Relaxed crystal structures

ScAlO3 (Pnma), relaxed in HSEsol:
{"group": "Pnma", "cell": {"a": 5.187, "b": 7.148, "c": 4.89}, "sites": [["Sc", "4c", 0.0707, 0.25, 0.9779], ["Al", "4b", 0, 0, 0.5], ["O", "4c", 0.4548, 0.25, 0.1214], ["O", "8d", 0.3055, 0.0621, 0.6911]]}

ScAlO3 (P63/mmc), relaxed in HSE06:
{"group": "P6_3/mmc", "cell": {"a": 3.219, "c": 11.494}, "sites": [["Sc", "2a", 0, 0, 0], ["Al", "2c", "1/3", "2/3", 0.25], ["O", "2b", 0, 0, 0.25], ["O", "4f", "1/3", "2/3", 0.0879]]}

ScAlO3 (Pnma), relaxed in HSE06:
{"group": "Pnma", "cell": {"a": 14.017, "b": 3.228, "c": 4.982}, "sites": [["Sc", "4c", 0.1739, 0.25, 0.099], ["Al", "4c", 0.4179, 0.25, 0.0531], ["O", "4c", 0.0557, 0.25, 0.3985], ["O", "4c", 0.2987, 0.25, 0.8782], ["O", "4c", 0.3785, 0.25, 0.3864]]}
